Relaxed structures: Pmn21 Ag3PS4(010) on Fd-3m Si(111)

1 cell of Ag3PS4(010) on 4 of Si(111), with [001] along [1-21]; the film is strained by +2.5% and +1.6% in the plane and −2.3% along its normal. The learned potential PET-MAD placed the film on the substrate, for up to three pairs of terminations. DFT then relaxed up to 6 Å on each side of the interface, with the rest of the substrate held and the rest of the film rigid, and the same atoms of each slab alone.

The strained slab of Pmn21 Ag3PS4(010) alone (24 Ag, 8 P and 32 S atoms), relaxed in r2SCAN+rVV10:
64
Lattice="0 6.6516 0 -7.6806 0 0 0 0 38.4" pbc="T T F"
S -5.049 1.967 6.772
S -1.686 1.961 6.77
Ag -5.311 4.219 7.669
Ag -1.438 4.215 7.667
S -3.372 5.925 7.733
P -3.368 1.341 7.784
Ag -7.207 1.568 8.116
S -7.216 5.552 8.567
S -3.36 2.15 9.709
Ag -3.372 4.754 10.04
P -7.212 4.689 10.446
S -7.212 2.638 10.469
Ag -1.581 1.144 11.146
Ag -5.162 1.159 11.12
S -1.225 5.337 11.436
S -5.521 5.356 11.428
S -5.067 2.009 13.563
S -1.679 2.023 13.571
Ag -5.47 4.449 13.838
Ag -1.291 4.508 13.867
S -3.401 5.954 14.529
P -3.372 1.35 14.556
Ag -7.192 1.518 14.89
S -7.197 5.545 15.274
S -3.354 2.221 16.421
Ag -3.357 4.84 16.814
P -7.212 4.68 17.141
S -7.233 2.633 17.174
Ag -5.128 1.182 17.828
Ag -1.627 1.126 17.851
S -1.225 5.337 18.135
S -5.521 5.356 18.127
S -5.067 2.009 20.262
S -1.679 2.023 20.27
Ag -5.47 4.449 20.537
Ag -1.291 4.508 20.566
S -3.401 5.954 21.228
P -3.372 1.35 21.255
Ag -7.192 1.518 21.589
S -7.197 5.545 21.973
S -3.354 2.221 23.12
Ag -3.357 4.84 23.513
P -7.212 4.68 23.84
S -7.233 2.633 23.873
Ag -5.128 1.182 24.527
Ag -1.627 1.126 24.551
S -1.225 5.337 24.834
S -5.521 5.356 24.826
S -5.067 2.009 26.962
S -1.679 2.023 26.969
Ag -5.432 4.471 27.253
Ag -1.316 4.486 27.284
P -3.373 1.359 27.948
S -3.375 5.958 27.921
Ag -7.214 1.422 28.391
S -7.201 5.457 28.715
S -3.375 2.226 29.824
Ag -3.369 4.955 30.277
P -7.209 4.651 30.642
Ag -5.253 0.883 30.735
Ag -1.495 0.886 30.737
S -7.213 2.594 30.701
S -5.536 5.29 31.654
S -1.202 5.293 31.653
